Relaxed crystal structures

PdAu3In (Cmcm), relaxed in r2SCAN:
{"group": "Cmcm", "cell": {"a": 4.116, "b": 21.665, "c": 3.929}, "sites": [["Pd", "4c", 0, 0.1471, 0.25], ["Au", "4c", 0, 0.5527, 0.25], ["Au", "4c", 0, 0.751, 0.25], ["Au", "4c", 0, 0.9515, 0.25], ["In", "4c", 0, 0.3483, 0.25]]}

LiAu3In (Cm), relaxed in r2SCAN:
{"group": "Cm", "cell": {"a": 9.19, "b": 4.029, "c": 6.502, "beta": 133.71}, "sites": [["Li", "2a", 0, 0, 0], ["Au", "2a", 0.2212, 0, 0.6064], ["Au", "2a", 0.421, 0, 0.1972], ["Au", "2a", 0.6229, 0, 0.835], ["In", "2a", 0.8288, 0, 0.4204]]}

La3RuIn (P63/mmc), relaxed in r2SCAN:
{"group": "P6_3/mmc", "cell": {"a": 7.632, "c": 5.97}, "sites": [["La", "6h", 0.8205, 0.641, 0.25], ["Ru", "2a", 0, 0, 0], ["In", "2c", "1/3", "2/3", 0.25]]}

La3PdIn (Pm-3m), relaxed in r2SCAN:
{"group": "Pm-3m", "cell": {"a": 5.621}, "sites": [["La", "3c", 0, 0.5, 0.5], ["In", "1a", 0, 0, 0], ["Pd", "1b", 0.5, 0.5, 0.5]]}

Y3RuIn (Pm-3m), relaxed in r2SCAN:
{"group": "Pm-3m", "cell": {"a": 5.281}, "sites": [["Y", "3c", 0, 0.5, 0.5], ["In", "1a", 0, 0, 0], ["Ru", "1b", 0.5, 0.5, 0.5]]}

AgAu3In (P21/m), relaxed in r2SCAN:
{"group": "P2_1/m", "cell": {"a": 5.138, "b": 4.882, "c": 7.725, "beta": 109.64}, "sites": [["Ag", "2e", 0.2415, 0.25, 0.1835], ["Au", "2e", 0.0554, 0.25, 0.7882], ["Au", "2e", 0.4516, 0.25, 0.5897], ["Au", "2e", 0.6563, 0.25, 0.9897], ["In", "2e", 0.8324, 0.25, 0.3816]]}

La3RuIn (P63/mmc), relaxed in PBEsol:
{"group": "P6_3/mmc", "cell": {"a": 7.501, "c": 5.87}, "sites": [["La", "6h", 0.8187, 0.6374, 0.25], ["Ru", "2a", 0, 0, 0], ["In", "2c", "1/3", "2/3", 0.25]]}
